Relaxed structures: P42/mnm SnO2(100) on P41212 SiO2(001)

3 cells of SnO2(100) on 2 of SiO2(001), with [010] along [100]; the film is strained by +4.2% and +3.0% in the plane and −4.5% along its normal. The learned potential PET-MAD placed the film on the substrate, for up to three pairs of terminations. DFT then relaxed up to 6 Å on each side of the interface, with the rest of the substrate held and the rest of the film rigid, and the same atoms of each slab alone.

The strained slab of P42/mnm SnO2(100) alone (48 O and 24 Sn atoms), relaxed in r2SCAN+rVV10:
72
Lattice="4.9536 0 0 0 9.9073 0 0 0 32" pbc="T T F"
O 3.082 2.693 7.032
O 3.081 5.996 7.032
O 3.082 9.298 7.032
Sn 3.657 1.042 8.045
Sn 3.656 4.344 8.044
Sn 3.656 7.647 8.045
O 4.772 2.694 8.904
O 4.772 5.996 8.904
O 4.772 9.298 8.904
O 2.195 1.042 9.443
O 2.195 4.344 9.443
O 2.194 7.647 9.443
Sn 1.252 2.693 10.343
Sn 1.252 5.995 10.343
Sn 1.252 9.298 10.343
O 0.325 1.042 11.245
O 0.324 4.344 11.245
O 0.325 7.647 11.245
O 2.81 2.692 11.687
O 2.809 5.995 11.688
O 2.809 9.297 11.688
Sn 3.729 1.04 12.597
Sn 3.729 4.343 12.597
Sn 3.729 7.645 12.597
O 4.648 2.696 13.511
O 4.648 5.999 13.511
O 4.648 9.301 13.511
O 2.171 1.046 13.953
O 2.171 4.348 13.953
O 2.171 7.65 13.953
Sn 1.251 2.691 14.866
Sn 1.251 5.994 14.866
Sn 1.251 9.296 14.866
O 0.332 1.036 15.779
O 0.332 4.338 15.779
O 0.332 7.64 15.779
O 2.808 2.687 16.221
O 2.808 5.989 16.221
O 2.808 9.292 16.221
Sn 3.729 1.04 17.134
Sn 3.729 4.343 17.134
Sn 3.729 7.645 17.134
O 4.648 2.696 18.048
O 4.648 5.999 18.048
O 4.648 9.301 18.048
O 2.171 1.046 18.49
O 2.171 4.348 18.49
O 2.171 7.65 18.49
Sn 1.251 2.691 19.402
Sn 1.251 5.994 19.402
Sn 1.251 9.296 19.402
O 0.333 1.041 20.313
O 0.333 4.343 20.313
O 0.333 7.646 20.313
O 2.802 2.693 20.762
O 2.802 5.996 20.762
O 2.802 9.298 20.762
Sn 3.731 1.041 21.666
Sn 3.731 4.344 21.666
Sn 3.731 7.646 21.666
O 4.669 2.694 22.565
O 4.669 5.996 22.565
O 4.669 9.298 22.565
O 2.295 1.042 23.104
O 2.295 4.345 23.104
O 2.295 7.647 23.104
Sn 1.186 2.693 23.964
Sn 1.186 5.995 23.964
Sn 1.186 9.298 23.964
O 0.615 1.041 24.978
O 0.615 4.344 24.978
O 0.615 7.646 24.978

The interface (92 O, 22 Si and 24 Sn atoms), relaxed in r2SCAN+rVV10:
138
Lattice="4.9536 0 0 0 9.9073 0 0 0 50.4" pbc="T T F"
O 4.165 1.311 6.672
O 4.165 6.264 6.672
Si 0.475 0.944 7.416
Si 0.475 5.897 7.416
O 1.103 4.433 7.583
O 1.103 9.386 7.583
O 1.343 1.916 8.352
O 1.343 6.87 8.352
Si 1.529 3.457 8.802
Si 1.529 8.41 8.802
O 3.064 3.669 9.239
O 3.064 8.622 9.239
O 0.587 3.775 10.081
O 0.587 8.728 10.081
Si 4 3.99 10.514
Si 4 8.944 10.514
O 3.791 0.576 10.953
O 3.791 5.53 10.953
O 3.651 3.046 11.772
O 3.651 7.999 11.772
Si 3.441 1.513 12.222
Si 3.441 6.466 12.222
O 1.908 1.303 12.672
O 1.908 6.256 12.672
O 4.385 1.174 13.486
O 4.385 6.128 13.486
Si 0.964 0.964 13.936
Si 0.964 5.918 13.936
O 1.174 4.385 14.386
O 1.174 9.338 14.386
O 1.302 1.908 15.2
O 1.302 6.862 15.2
Si 1.513 3.441 15.65
Si 1.513 8.395 15.65
O 3.046 3.651 16.1
O 3.046 8.605 16.1
O 0.569 3.779 16.914
O 0.569 8.733 16.914
Si 3.989 3.989 17.364
Si 3.989 8.943 17.364
O 3.779 0.569 17.814
O 3.779 5.523 17.814
O 3.651 3.046 18.628
O 3.651 7.999 18.628
Si 3.441 1.513 19.078
Si 3.441 6.466 19.078
O 1.879 1.303 19.406
O 1.942 6.14 19.601
O 4.383 1.17 20.347
O 4.404 6.238 20.35
Si 0.993 0.931 20.695
Si 0.944 5.931 20.862
O 1.256 9.296 21.078
O 0.893 4.399 21.387
O 1.477 1.875 21.913
O 1.367 6.908 22.086
Si 1.614 8.473 22.424
Si 1.003 3.281 22.545
O 3.146 8.758 22.856
O 4.543 2.904 23.262
O 2.107 3.822 23.582
O 0.681 9.004 23.633
Si 4.105 8.927 24.151
Si 3.498 3.525 24.322
O 3.728 0.336 25.019
O 4.273 4.731 25.063
O 3.954 7.635 25.098
O 2.978 2.722 25.729
Sn 3.706 1.121 26.81
O 2.403 5.971 26.836
Sn 3.682 4.399 26.928
Sn 3.703 7.518 26.993
O 4.767 2.685 27.595
O 4.63 9.324 27.576
O 4.792 5.972 27.712
O 2.119 1.03 28.071
O 2.207 7.905 28.256
O 2.33 4.105 28.388
Sn 1.454 5.979 28.867
Sn 1.21 2.67 29.145
Sn 1.174 9.33 29.132
O 0.265 1.045 29.94
O 0.287 4.342 29.927
O 0.267 7.649 29.902
O 2.805 6.006 30.391
O 2.769 2.636 30.493
O 2.767 9.333 30.465
Sn 3.723 1.035 31.332
Sn 3.723 4.338 31.332
Sn 3.723 7.64 31.332
O 4.642 2.692 32.246
O 4.642 5.994 32.246
O 4.642 9.297 32.246
O 2.165 1.041 32.687
O 2.165 4.343 32.687
O 2.165 7.646 32.687
Sn 1.246 2.687 33.6
Sn 1.246 5.989 33.6
Sn 1.246 9.292 33.6
O 0.326 1.031 34.513
O 0.326 4.333 34.513
O 0.326 7.636 34.513
O 2.803 2.682 34.956
O 2.803 5.984 34.956
O 2.803 9.287 34.956
Sn 3.723 1.035 35.869
Sn 3.723 4.338 35.869
Sn 3.723 7.64 35.869
O 4.642 2.692 36.783
O 4.642 5.994 36.783
O 4.642 9.297 36.783
O 2.165 1.041 37.224
O 2.165 4.343 37.224
O 2.165 7.646 37.224
Sn 1.246 2.687 38.137
Sn 1.246 5.989 38.137
Sn 1.246 9.292 38.137
O 0.327 1.036 39.047
O 0.327 4.338 39.047
O 0.327 7.641 39.047
O 2.796 2.689 39.496
O 2.796 5.991 39.496
O 2.796 9.294 39.496
Sn 3.725 1.037 40.4
Sn 3.725 4.339 40.4
Sn 3.725 7.642 40.4
O 4.664 2.689 41.3
O 4.664 5.991 41.3
O 4.664 9.294 41.3
O 2.289 1.037 41.839
O 2.289 4.34 41.839
O 2.289 7.642 41.839
Sn 1.181 2.688 42.699
Sn 1.181 5.991 42.699
Sn 1.181 9.293 42.699
O 0.609 1.037 43.713
O 0.609 4.339 43.713
O 0.609 7.641 43.713
